Relaxed structures from a DFT study of the intrinsic stacking fault on (111) in a random zinc-blende Ga0.25Al0.75P alloy

They can include metastable forms and reference structures, such as a clean host or a free molecule. Learned potentials proposed many of the starting structures, and made any amorphous part.

The alloy (54 Al, 18 Ga and 72 P atoms), relaxed in r2SCAN:
144
Lattice="11.6093 -6.7027 0 0 13.4053 0 1.9349 1.1171 18.9802" pbc="T T T"
Al 7.743 -2.237 0.391
Al 11.61 -2.237 0.389
Al 1.933 1.119 0.389
Al 5.805 1.117 0.389
Al 9.679 1.116 0.393
Al 3.869 4.471 0.391
Al 7.741 4.471 0.394
Al 11.609 4.467 0.393
Ga 1.936 7.821 0.393
Ga 5.806 7.821 0.391
Ga 9.675 7.824 0.39
Al 3.87 11.169 0.39
P 7.743 -2.234 2.761
P 11.608 -2.237 2.759
P 1.931 1.119 2.761
P 5.803 1.117 2.761
P 9.675 1.114 2.762
P 3.866 4.47 2.761
P 7.74 4.467 2.763
P 11.608 4.466 2.762
P 1.932 7.818 2.761
P 5.805 7.822 2.761
P 9.675 7.819 2.759
P 3.869 11.174 2.76
Ga 11.603 -4.466 3.556
Al 5.808 -1.118 3.556
Ga 9.68 -1.118 3.558
Al 3.866 2.235 3.556
Al 7.742 2.231 3.558
Ga 11.606 2.23 3.555
Al 1.928 5.584 3.557
Al 5.804 5.586 3.554
Al 9.676 5.587 3.556
Al 3.867 8.939 3.552
Al 7.745 8.938 3.554
Al 1.931 12.288 3.556
P 11.605 -4.465 5.933
P 5.807 -1.119 5.934
P 9.677 -1.117 5.933
P 3.869 2.234 5.934
P 7.745 2.232 5.936
P 11.607 2.236 5.932
P 1.928 5.583 5.934
P 5.804 5.583 5.933
P 9.675 5.592 5.935
P 3.869 8.936 5.932
P 7.747 8.934 5.933
P 1.932 12.289 5.934
Al 7.744 -2.236 6.726
Ga 11.604 -2.237 6.732
Al 1.93 1.118 6.727
Al 5.807 1.116 6.727
Ga 9.68 1.113 6.728
Al 3.865 4.468 6.727
Al 7.745 4.47 6.728
Al 11.606 4.472 6.728
Al 1.93 7.817 6.725
Al 5.808 7.819 6.725
Ga 9.681 7.823 6.737
Al 3.868 11.172 6.728
P 7.74 -2.234 9.105
P 11.607 -2.24 9.107
P 1.931 1.117 9.106
P 5.803 1.119 9.106
P 9.677 1.117 9.104
P 3.87 4.468 9.106
P 7.746 4.472 9.107
P 11.61 4.47 9.108
P 1.932 7.819 9.104
P 5.806 7.821 9.104
P 9.678 7.82 9.111
P 3.864 11.175 9.107
Ga 11.611 -4.472 9.9
Al 5.804 -1.115 9.894
Al 9.674 -1.117 9.893
Al 3.865 2.234 9.896
Al 7.741 2.234 9.892
Al 11.609 2.235 9.895
Al 1.932 5.582 9.892
Al 5.808 5.586 9.894
Ga 9.681 5.589 9.899
Al 3.868 8.939 9.891
Al 7.741 8.937 9.894
Ga 1.929 12.292 9.901
P 11.611 -4.465 12.266
P 5.807 -1.115 12.264
P 9.676 -1.114 12.264
P 3.867 2.236 12.266
P 7.739 2.233 12.263
P 11.61 2.231 12.265
P 1.933 5.585 12.263
P 5.805 5.584 12.265
P 9.676 5.586 12.266
P 3.87 8.936 12.263
P 7.743 8.938 12.264
P 1.937 12.288 12.268
Al 9.678 -3.346 13.054
Al 3.872 0.003 13.055
Ga 7.741 0.001 13.056
Ga 11.609 -0.005 13.057
Al 5.802 3.349 13.054
Al 9.675 3.348 13.052
Ga 1.933 3.356 13.055
Al 3.868 6.7 13.055
Al 7.74 6.704 13.054
Al 11.612 6.705 13.051
Al 1.935 10.051 13.052
Al 5.806 10.055 13.052
P 9.676 -3.349 15.422
P 3.868 0 15.426
P 7.737 0 15.424
P 11.608 -0.002 15.425
P 1.933 3.351 15.422
P 5.802 3.351 15.424
P 9.672 3.351 15.422
P 3.87 6.7 15.425
P 7.74 6.703 15.426
P 11.609 6.703 15.423
P 1.935 10.052 15.422
P 5.805 10.053 15.423
Al 7.74 -2.235 16.213
Ga 11.613 -2.234 16.21
Al 1.934 1.119 16.214
Ga 5.803 1.119 16.211
Al 9.672 1.116 16.21
Ga 3.866 4.465 16.21
Al 7.737 4.467 16.214
Al 11.609 4.467 16.213
Al 1.936 7.816 16.212
Al 5.804 7.82 16.215
Al 9.676 7.824 16.214
Al 3.871 11.17 16.214
P 7.742 -2.234 18.583
P 11.611 -2.233 18.579
P 1.935 1.118 18.583
P 5.805 1.116 18.582
P 9.677 1.115 18.581
P 3.871 4.47 18.58
P 7.741 4.471 18.584
P 11.61 4.469 18.584
P 1.937 7.818 18.583
P 5.806 7.822 18.585
P 9.676 7.822 18.584
P 3.87 11.171 18.583

The alloy (54 Al, 18 Ga and 72 P atoms), relaxed in r2SCAN:
144
Lattice="11.6093 -6.7027 0 0 13.4053 0 -1.9349 1.1171 18.9807" pbc="T T T"
Ga 9.672 -5.581 0.39
Al 7.741 -2.237 0.389
Al 1.931 1.119 0.389
Al 5.804 1.116 0.388
Al 9.676 1.116 0.393
Al -0.001 4.466 0.389
Al 3.868 4.47 0.391
Al 7.739 4.471 0.393
Ga 1.935 7.821 0.393
Ga 5.805 7.82 0.39
Al -0.002 11.17 0.393
Al 3.869 11.168 0.39
P 9.675 -5.586 2.759
P 3.872 -2.232 2.761
P 7.742 -2.235 2.759
P 1.935 1.118 2.76
P 5.805 1.116 2.76
P 9.675 1.114 2.763
P 0 4.467 2.76
P 3.869 4.469 2.761
P 7.741 4.467 2.762
P 1.935 7.819 2.762
P 5.806 7.821 2.759
P 0.001 11.169 2.762
Al 7.741 -4.466 3.554
Al 1.934 -1.117 3.557
Al 5.81 -1.116 3.557
Ga 9.675 -1.121 3.557
Ga -0.003 2.235 3.552
Al 3.87 2.234 3.557
Al 7.739 2.231 3.558
Al 1.932 5.585 3.556
Al 5.805 5.588 3.555
Al 9.676 5.585 3.555
Ga 0 8.933 3.552
Al 3.872 8.938 3.553
P 7.736 -4.466 5.934
P 1.937 -1.119 5.934
P 5.809 -1.116 5.935
P 9.67 -1.122 5.933
P -0.002 2.233 5.93
P 3.874 2.234 5.935
P 7.735 2.235 5.936
P 1.934 5.584 5.934
P 5.806 5.593 5.935
P 9.673 5.586 5.933
P 0 8.935 5.931
P 3.876 8.936 5.933
Al 3.875 -2.235 6.728
Ga 7.738 -2.236 6.734
Al 1.936 1.118 6.724
Ga 5.806 1.114 6.734
Al 9.67 1.114 6.722
Al -0.003 4.466 6.724
Al 3.875 4.471 6.729
Al 7.737 4.472 6.729
Al 1.938 7.82 6.724
Ga 5.809 7.823 6.739
Al 9.67 7.82 6.727
Al -0.001 11.171 6.726
P 3.869 -2.234 9.106
P 7.738 -2.24 9.109
P 1.931 1.12 9.104
P 5.806 1.118 9.108
P 9.672 1.115 9.103
P -0.001 4.466 9.104
P 3.876 4.473 9.107
P 7.74 4.471 9.109
P 1.935 7.821 9.103
P 5.808 7.82 9.112
P 9.672 7.819 9.106
P -0.006 11.174 9.106
Al 1.932 -1.114 9.893
Al 5.804 -1.117 9.893
Al 9.672 -1.121 9.893
Al -0.006 2.234 9.897
Al 3.869 2.236 9.893
Al 7.74 2.235 9.895
Al 1.937 5.586 9.892
Ga 5.811 5.59 9.9
Ga 9.669 5.589 9.901
Al -0.003 8.938 9.892
Al 3.87 8.937 9.894
Ga 7.742 8.933 9.9
P 7.74 -4.465 12.266
P 1.935 -1.115 12.263
P 5.805 -1.114 12.264
P 9.672 -1.118 12.264
P -0.004 2.236 12.266
P 3.867 2.233 12.264
P 7.739 2.231 12.265
P 1.934 5.584 12.264
P 5.805 5.586 12.267
P 9.675 5.585 12.268
P -0.001 8.936 12.263
P 3.872 8.938 12.264
Al 5.807 -3.346 13.054
Ga 9.672 -3.347 13.056
Al 0.001 0.003 13.056
Ga 3.871 0.001 13.055
Ga 7.738 -0.004 13.057
Al 1.931 3.349 13.055
Al 5.804 3.347 13.051
Al 9.673 3.348 13.052
Al -0.002 6.7 13.055
Al 3.869 6.703 13.053
Al 7.741 6.705 13.051
Al 1.935 10.055 13.052
P 9.675 -3.352 15.423
P 5.809 -3.349 15.422
P 0.001 0 15.427
P 3.869 0 15.424
P 7.741 -0.002 15.425
P 9.676 3.35 15.423
P 1.934 3.351 15.424
P 5.805 3.351 15.422
P 0.002 6.7 15.425
P 3.872 6.703 15.426
P 7.742 6.703 15.423
P 1.937 10.053 15.422
Al 9.675 -5.584 16.215
Al 3.872 -2.235 16.212
Ga 7.744 -2.234 16.21
Ga 1.935 1.119 16.211
Al 5.804 1.116 16.209
Al 9.677 1.114 16.213
Ga -0.003 4.465 16.211
Al 3.869 4.467 16.214
Al 7.741 4.468 16.213
Al 1.936 7.819 16.215
Al 5.808 7.824 16.214
Al 0.003 11.17 16.214
P 9.672 -5.584 18.584
P 3.869 -2.234 18.582
P 7.74 -2.234 18.579
P 1.932 1.116 18.582
P 5.805 1.115 18.581
P 9.674 1.116 18.584
P -0.001 4.47 18.582
P 3.869 4.471 18.583
P 7.738 4.469 18.584
P 1.934 7.822 18.585
P 5.804 7.822 18.583
P -0.002 11.171 18.584

The alloy (54 Al, 18 Ga and 72 P atoms), relaxed in r2SCAN:
144
Lattice="11.6093 -6.7027 0 0 13.4053 0 0 -2.2342 18.9806" pbc="T T T"
Ga 9.673 -5.583 0.389
Al 3.87 -2.238 0.39
Al 7.741 -2.239 0.39
Al 1.932 1.118 0.389
Al 5.805 1.115 0.389
Al 9.677 1.115 0.392
Al 0 4.464 0.39
Al 3.869 4.469 0.392
Al 7.74 4.469 0.393
Al 11.607 4.466 0.393
Ga 1.936 7.819 0.392
Ga 5.805 7.819 0.391
P 9.675 -5.586 2.758
P 3.87 -2.23 2.761
P 7.742 -2.234 2.76
P 1.933 1.12 2.76
P 5.805 1.117 2.761
P 9.674 1.115 2.762
P -0.001 4.467 2.76
P 3.868 4.471 2.762
P 7.741 4.469 2.762
P 11.607 4.468 2.762
P 1.934 7.82 2.76
P 5.806 7.822 2.76
Al 7.745 -4.465 3.553
Ga 11.603 -4.468 3.554
Al 1.932 -1.116 3.556
Al 5.809 -1.117 3.557
Ga 9.676 -1.119 3.556
Al 3.868 2.235 3.557
Al 7.741 2.235 3.559
Ga 11.608 2.232 3.552
Al 1.931 5.586 3.556
Al 5.807 5.587 3.556
Al 9.674 5.587 3.556
Al 3.869 8.94 3.552
P 7.744 -4.468 5.933
P 11.603 -4.472 5.932
P 1.933 -1.118 5.934
P 5.81 -1.118 5.935
P 9.671 -1.117 5.933
P 3.869 2.232 5.935
P 7.74 2.24 5.936
P 11.608 2.234 5.931
P 1.934 5.585 5.934
P 5.811 5.585 5.935
P 9.671 5.589 5.935
P 3.872 8.935 5.932
Ga 9.672 -5.586 6.734
Al 3.872 -2.235 6.726
Ga 7.744 -2.237 6.73
Al 11.605 -2.237 6.723
Al 1.931 1.116 6.725
Al 5.809 1.119 6.729
Al 9.673 1.12 6.726
Al 3.873 4.468 6.726
Ga 7.745 4.471 6.739
Al 11.604 4.468 6.726
Al 1.933 7.822 6.726
Al 5.81 7.82 6.728
P 9.673 -5.591 9.109
P 3.868 -2.232 9.105
P 7.742 -2.234 9.106
P 11.606 -2.237 9.103
P 1.934 1.116 9.105
P 5.811 1.121 9.108
P 9.676 1.119 9.107
P 3.871 4.469 9.105
P 7.743 4.468 9.113
P 11.606 4.466 9.105
P 1.929 7.824 9.106
P 5.804 7.82 9.106
Al 7.739 -4.469 9.893
Al 11.607 -4.472 9.894
Al 1.929 -1.118 9.895
Al 5.806 -1.117 9.892
Al 9.675 -1.117 9.895
Al 3.872 2.234 9.893
Ga 7.746 2.237 9.899
Ga 11.604 2.237 9.902
Al 1.932 5.587 9.89
Al 5.806 5.586 9.894
Ga 9.677 5.581 9.899
Al 3.868 8.94 9.894
P 7.74 -4.467 12.264
P 11.607 -4.47 12.264
P 1.931 -1.117 12.265
P 5.803 -1.12 12.264
P 9.674 -1.122 12.265
P 3.869 2.231 12.265
P 7.741 2.234 12.266
P 1.935 5.583 12.262
P 5.808 5.586 12.265
P 9.676 5.588 12.266
P 0.001 8.935 12.269
P 3.871 8.938 12.264
Ga 11.607 -6.699 13.056
Ga 5.806 -3.351 13.056
Ga 9.674 -3.356 13.057
Al 3.866 -0.004 13.054
Al 7.739 -0.005 13.051
Al 1.933 3.348 13.055
Al 5.805 3.351 13.053
Al 9.676 3.353 13.051
Al -0.001 6.699 13.052
Al 3.871 6.703 13.052
Al 7.743 6.707 13.054
Al 1.937 10.056 13.056
P 9.674 -3.351 15.425
P 5.803 -3.349 15.424
P -0.001 0.002 15.423
P 3.867 0.001 15.424
P 7.739 0.001 15.422
P 1.936 3.35 15.425
P 5.806 3.354 15.426
P 9.676 3.354 15.423
P 0.001 6.703 15.423
P 3.871 6.703 15.423
P 7.743 6.707 15.422
P 1.934 10.056 15.426
Ga 9.678 -5.584 16.21
Ga 3.869 -2.231 16.211
Al 7.738 -2.234 16.209
Ga 1.931 1.115 16.211
Al 5.803 1.117 16.214
Al 9.675 1.118 16.212
Al 0.002 4.466 16.213
Al 3.87 4.469 16.215
Al 7.742 4.474 16.214
Al 1.937 7.82 16.214
Al 5.806 7.821 16.213
Al 0 11.174 16.215
P 9.676 -5.586 18.579
P 3.869 -2.237 18.582
P 7.741 -2.238 18.581
P 1.935 1.116 18.581
P 5.804 1.118 18.583
P 9.674 1.115 18.583
P 0.001 4.465 18.584
P 3.87 4.468 18.585
P 7.74 4.469 18.584
P 11.608 4.467 18.584
P 1.934 7.818 18.584
P 5.805 7.818 18.583

The alloy (54 Al, 18 Ga and 72 P atoms), relaxed in r2SCAN:
144
Lattice="11.6093 -6.7027 0 0 13.4053 0 -1.9349 1.1171 18.9805" pbc="T T T"
Ga 9.674 -5.583 0.391
Al 7.742 -2.238 0.393
Al 1.933 1.118 0.39
Al 5.805 1.116 0.389
Al 9.679 1.115 0.394
Al 0.001 4.465 0.391
Al 3.87 4.47 0.393
Al 7.741 4.47 0.394
Ga 1.937 7.82 0.394
Ga 5.806 7.819 0.391
Al -0.001 11.169 0.395
Al 3.87 11.167 0.391
P 9.675 -5.585 2.759
P 3.869 -2.23 2.762
P 7.742 -2.234 2.763
P 1.931 1.119 2.762
P 5.803 1.117 2.761
P 9.674 1.114 2.764
P -0.003 4.468 2.762
P 3.867 4.471 2.764
P 7.739 4.468 2.764
P 1.932 7.82 2.762
P 5.804 7.822 2.761
P -0.002 11.17 2.765
Al 7.744 -4.468 3.549
Ga -0.002 8.934 3.549
Al 3.868 8.939 3.547
Al 1.932 -1.116 3.552
Al 5.808 -1.116 3.552
Ga 9.675 -1.119 3.554
Ga -0.005 2.236 3.55
Al 3.867 2.235 3.552
Al 7.74 2.231 3.553
Al 1.93 5.586 3.551
Al 5.805 5.588 3.551
Al 9.673 5.586 3.551
P 1.934 -1.115 5.922
P 5.806 -1.119 5.921
P 9.675 -1.121 5.921
P -0.002 2.235 5.919
P 3.871 2.236 5.922
P 7.74 2.232 5.922
P 1.936 5.587 5.921
P 5.808 5.587 5.922
P 9.672 5.586 5.921
P -0.001 8.936 5.92
P 3.873 8.938 5.92
P 7.74 8.934 5.919
Al 5.811 -3.353 6.719
Ga 9.671 -3.355 6.711
Al 3.872 0.001 6.716
Ga 7.742 -0.005 6.712
Al 1.932 3.352 6.714
Al 5.808 3.353 6.719
Al 9.673 3.352 6.715
Al -0.001 6.702 6.714
Al 3.875 6.703 6.717
Ga 7.742 6.705 6.72
Al 1.935 10.054 6.713
Al -0.006 13.407 6.716
P 5.81 -3.354 9.096
P 9.671 -3.355 9.089
P 3.871 0.001 9.094
P 7.74 0.002 9.09
P 1.931 3.349 9.093
P 5.806 3.357 9.096
P 9.674 3.356 9.094
P -0.002 6.701 9.093
P 3.874 6.702 9.095
P 7.741 6.705 9.096
P 1.937 10.052 9.093
P -0.005 13.405 9.094
Ga 7.744 -4.47 9.892
Al 1.934 -1.116 9.886
Al 5.808 -1.116 9.886
Al 9.669 -1.121 9.884
Al -0.007 2.233 9.888
Al 3.87 2.236 9.888
Al 7.74 2.236 9.887
Al 1.936 5.584 9.886
Ga 5.81 5.59 9.892
Ga 9.67 5.589 9.892
Al -0.001 8.938 9.887
Al 3.875 8.936 9.888
P 7.743 -4.465 12.268
P 1.938 -1.114 12.265
P 5.805 -1.112 12.267
P 9.668 -1.12 12.265
P -0.008 2.238 12.266
P 3.866 2.232 12.268
P 7.74 2.227 12.266
P 1.935 5.583 12.266
P 5.806 5.585 12.267
P 9.676 5.584 12.268
P 0.001 8.935 12.266
P 3.874 8.939 12.266
Al 5.808 -3.345 13.053
Ga 9.671 -3.347 13.064
Al 0.002 0.004 13.054
Ga 3.872 0.001 13.063
Ga 7.738 -0.005 13.064
Al 1.929 3.348 13.055
Al 5.805 3.346 13.051
Al 9.673 3.347 13.052
Al -0.003 6.698 13.053
Al 3.869 6.704 13.052
Al 7.742 6.705 13.051
Al 1.937 10.056 13.052
P 5.808 -3.348 15.423
P 9.673 -3.35 15.428
P -0.001 0.001 15.425
P 3.867 0.001 15.429
P 7.739 -0.001 15.43
P 1.931 3.351 15.424
P 5.803 3.351 15.422
P 9.674 3.351 15.423
P 0 6.7 15.424
P 3.87 6.704 15.425
P 7.74 6.704 15.423
P 1.935 10.054 15.423
Al 9.674 -5.584 16.216
Al 3.87 -2.235 16.214
Ga 7.742 -2.234 16.214
Ga 1.932 1.12 16.212
Al 5.802 1.118 16.213
Al 9.677 1.115 16.214
Ga -0.003 4.467 16.213
Al 3.867 4.468 16.214
Al 7.739 4.468 16.213
Al 1.934 7.82 16.215
Al 5.807 7.824 16.214
Al 0.001 11.171 16.214
P 9.674 -5.587 18.585
P 3.872 -2.236 18.584
P 7.742 -2.235 18.582
P 1.934 1.115 18.583
P 5.808 1.114 18.584
P 9.677 1.115 18.585
P 0.001 4.469 18.583
P 3.871 4.47 18.583
P 7.74 4.467 18.584
P 1.936 7.82 18.585
P 5.806 7.82 18.584
P 0 11.17 18.584

The alloy (54 Al, 18 Ga and 72 P atoms), relaxed in r2SCAN:
144
Lattice="11.6093 -6.7027 0 0 13.4053 0 0 -2.2342 18.9807" pbc="T T T"
Ga 9.673 -5.582 0.391
Al 3.87 -2.236 0.392
Al 7.741 -2.237 0.393
Al 1.932 1.12 0.39
Al 5.804 1.117 0.39
Al 9.678 1.117 0.394
Al 0 4.467 0.391
Al 3.869 4.471 0.393
Al 7.74 4.471 0.394
Al 11.608 4.467 0.394
Ga 1.936 7.821 0.394
Ga 5.805 7.821 0.392
P 9.676 -5.587 2.759
P 3.871 -2.232 2.762
P 7.743 -2.236 2.763
P 11.607 -2.237 2.762
P 1.933 1.117 2.761
P 5.804 1.116 2.761
P 9.675 1.113 2.764
P 3.868 4.469 2.764
P 7.74 4.466 2.764
P 1.934 7.818 2.762
P 5.805 7.82 2.761
P 0 11.168 2.763
Al 7.745 -4.469 3.549
Ga 11.605 -4.468 3.55
Ga -0.001 8.933 3.548
Al 3.869 8.938 3.547
Al 1.933 -1.118 3.552
Al 5.809 -1.117 3.552
Ga 9.676 -1.12 3.555
Al 3.868 2.234 3.552
Al 7.741 2.23 3.554
Al 1.93 5.584 3.551
Al 5.806 5.587 3.551
Al 9.675 5.584 3.55
P 7.74 -4.47 5.919
P 11.608 -4.468 5.919
P 1.934 -1.114 5.922
P 5.807 -1.116 5.922
P 9.674 -1.118 5.921
P 3.87 2.238 5.922
P 7.741 2.233 5.923
P 11.608 2.235 5.919
P 1.934 5.588 5.921
P 5.807 5.588 5.922
P 9.673 5.585 5.92
P 3.871 8.939 5.919
Al 11.603 -6.702 6.716
Al 5.808 -3.35 6.717
Ga 9.672 -3.352 6.709
Al 3.872 0.002 6.717
Ga 7.743 -0.001 6.716
Al 11.607 0.003 6.715
Al 1.931 3.353 6.714
Al 5.809 3.352 6.718
Al 9.674 3.351 6.715
Al 3.872 6.705 6.717
Ga 7.744 6.704 6.718
Al 1.932 10.054 6.715
P 11.604 -6.704 9.093
P 5.805 -3.352 9.093
P 9.675 -3.349 9.088
P 3.867 -0.001 9.094
P 7.741 0.003 9.093
P 11.607 0.006 9.094
P 5.81 3.349 9.095
P 1.932 3.351 9.093
P 9.675 3.352 9.095
P 3.872 6.702 9.095
P 7.745 6.701 9.095
P 1.93 10.052 9.094
Al 7.743 -4.466 9.885
Al 11.603 -4.471 9.886
Al 1.928 -1.118 9.888
Al 5.805 -1.116 9.886
Al 9.674 -1.116 9.885
Al 3.872 2.234 9.887
Ga 7.746 2.234 9.891
Ga 11.605 2.238 9.896
Al 1.933 5.588 9.886
Al 5.81 5.584 9.886
Ga 9.675 5.583 9.894
Al 3.868 8.938 9.888
P 7.741 -4.464 12.266
P 11.603 -4.47 12.266
P 1.927 -1.114 12.267
P 5.802 -1.12 12.266
P 9.674 -1.125 12.265
P 3.869 2.232 12.266
P 7.741 2.232 12.266
P 1.936 5.585 12.265
P 5.81 5.587 12.265
P 9.676 5.589 12.269
P 0.002 8.935 12.27
P 3.873 8.941 12.267
Ga 11.606 -6.698 13.063
Ga 5.807 -3.351 13.062
Ga 9.673 -3.357 13.065
Al 3.865 -0.004 13.054
Al 7.739 -0.007 13.051
Al 11.608 -0.005 13.051
Al 1.932 3.348 13.054
Al 5.805 3.352 13.052
Al 9.676 3.352 13.05
Al 3.872 6.704 13.051
Al 7.743 6.709 13.055
Al 1.937 10.058 13.055
P 5.803 -3.351 15.428
P 9.674 -3.353 15.43
P -0.001 0 15.427
P 3.867 -0.001 15.424
P 7.739 -0.001 15.422
P 1.936 3.348 15.424
P 5.806 3.351 15.425
P 9.675 3.352 15.423
P 0.001 6.701 15.423
P 3.871 6.701 15.422
P 7.743 6.705 15.424
P 1.935 10.054 15.426
Ga 9.678 -5.586 16.214
Ga 3.868 -2.232 16.213
Al 7.738 -2.234 16.213
Ga 1.932 1.114 16.213
Al 5.802 1.116 16.214
Al 9.675 1.116 16.213
Al 0.003 4.465 16.215
Al 3.87 4.468 16.215
Al 7.742 4.472 16.214
Al 1.937 7.818 16.214
Al 5.805 7.818 16.215
Al 0 11.172 16.215
P 9.675 -5.584 18.582
P 3.868 -2.235 18.583
P 7.741 -2.236 18.584
P 1.935 1.119 18.583
P 5.804 1.12 18.583
P 9.674 1.118 18.584
P 0.002 4.468 18.585
P 3.871 4.471 18.585
P 7.74 4.471 18.585
P 11.608 4.47 18.584
P 1.934 7.821 18.584
P 5.805 7.82 18.585

The alloy (54 Al, 18 Ga and 72 P atoms), relaxed in r2SCAN:
144
Lattice="11.6093 -6.7027 0 0 13.4053 0 1.9349 1.1171 18.9807" pbc="T T T"
Al 7.74 -2.238 0.393
Al 11.608 -2.237 0.391
Al 1.931 1.118 0.389
Al 5.803 1.116 0.39
Al 9.677 1.115 0.394
Al 3.868 4.47 0.392
Al 7.739 4.47 0.394
Al 11.607 4.466 0.394
Ga 1.935 7.82 0.394
Ga 5.805 7.819 0.392
Ga 9.673 7.822 0.391
Al 3.869 11.168 0.392
P 7.744 -2.234 2.763
P 11.609 -2.235 2.762
P 1.934 1.119 2.761
P 5.805 1.118 2.761
P 9.677 1.114 2.764
P 3.869 4.471 2.763
P 7.741 4.468 2.764
P 11.61 4.467 2.763
P 1.935 7.82 2.762
P 5.807 7.822 2.762
P 9.677 7.82 2.759
P 3.872 11.175 2.763
Ga 11.606 -4.466 3.549
Ga 11.61 2.231 3.548
Al 3.869 8.939 3.548
Al 7.746 8.938 3.55
Al 5.81 -1.116 3.552
Ga 9.677 -1.119 3.554
Al 3.868 2.235 3.552
Al 7.742 2.231 3.553
Al 1.932 5.585 3.551
Al 5.807 5.588 3.551
Al 9.676 5.586 3.551
Al 1.933 12.289 3.552
P 11.606 -4.469 5.918
P 5.804 -1.117 5.922
P 9.674 -1.121 5.92
P 3.868 2.236 5.922
P 7.74 2.232 5.922
P 11.608 2.233 5.919
P 1.934 5.586 5.92
P 5.807 5.587 5.922
P 9.674 5.585 5.921
P 3.87 8.938 5.92
P 7.74 8.936 5.92
P 1.933 12.291 5.922
Ga 9.674 -3.354 6.712
Al 3.869 0.001 6.718
Ga 7.742 -0.004 6.712
Al 11.608 -0.001 6.714
Al 1.929 3.351 6.714
Al 5.806 3.351 6.717
Al 9.674 3.352 6.716
Al 3.871 6.704 6.717
Ga 7.744 6.704 6.717
Al 11.605 6.705 6.716
Al 1.933 10.056 6.715
Al 5.807 10.054 6.717
P 9.679 -3.354 9.091
P 3.865 -0.001 9.096
P 7.741 -0.002 9.09
P 11.609 0.003 9.092
P 1.929 3.348 9.093
P 5.802 3.348 9.094
P 9.676 3.356 9.095
P 3.868 6.702 9.095
P 7.744 6.701 9.094
P 11.608 6.706 9.096
P 1.932 10.06 9.094
P 5.807 10.053 9.094
Ga 11.609 -4.469 9.895
Al 5.805 -1.116 9.885
Al 9.676 -1.117 9.884
Al 3.863 2.234 9.889
Al 7.741 2.233 9.886
Al 11.609 2.237 9.89
Al 1.93 5.582 9.887
Al 5.807 5.584 9.885
Ga 9.678 5.589 9.891
Al 3.868 8.94 9.887
Al 7.745 8.936 9.884
Ga 1.93 12.292 9.894
P 11.611 -4.464 12.269
P 5.809 -1.113 12.265
P 9.675 -1.113 12.266
P 3.862 2.238 12.268
P 7.737 2.229 12.266
P 11.61 2.228 12.268
P 1.93 5.584 12.267
P 5.806 5.583 12.265
P 9.675 5.584 12.266
P 3.871 8.936 12.266
P 7.745 8.938 12.264
P 1.937 12.287 12.269
Al 11.611 6.705 13.05
Al 9.678 -3.345 13.055
Al 3.872 0.004 13.054
Ga 7.742 0 13.063
Ga 11.608 -0.005 13.064
Al 5.8 3.348 13.054
Al 9.674 3.345 13.051
Ga 1.931 3.357 13.063
Al 3.868 6.699 13.053
Al 7.74 6.703 13.053
Al 1.934 10.05 13.053
Al 5.808 10.056 13.051
P 9.678 -3.348 15.424
P 3.87 0.001 15.425
P 7.739 0.001 15.429
P 11.609 -0.001 15.43
P 1.934 3.353 15.428
P 5.803 3.351 15.424
P 9.674 3.352 15.422
P 3.872 6.7 15.424
P 7.742 6.704 15.426
P 11.611 6.704 15.422
P 1.937 10.053 15.424
P 5.807 10.054 15.422
Al 7.741 -2.235 16.215
Ga 11.613 -2.234 16.214
Al 1.935 1.118 16.215
Ga 5.803 1.12 16.212
Al 9.673 1.118 16.213
Ga 3.868 4.466 16.212
Al 7.738 4.468 16.214
Al 11.61 4.468 16.213
Al 1.939 7.817 16.214
Al 5.805 7.82 16.215
Al 9.677 7.824 16.215
Al 3.873 11.17 16.214
P 7.739 -2.236 18.585
P 11.609 -2.235 18.582
P 1.932 1.116 18.584
P 5.802 1.115 18.583
P 9.675 1.114 18.584
P 3.869 4.469 18.583
P 7.738 4.47 18.584
P 11.607 4.467 18.584
P 1.935 7.817 18.584
P 5.804 7.82 18.585
P 9.674 7.82 18.585
P 3.868 11.17 18.584
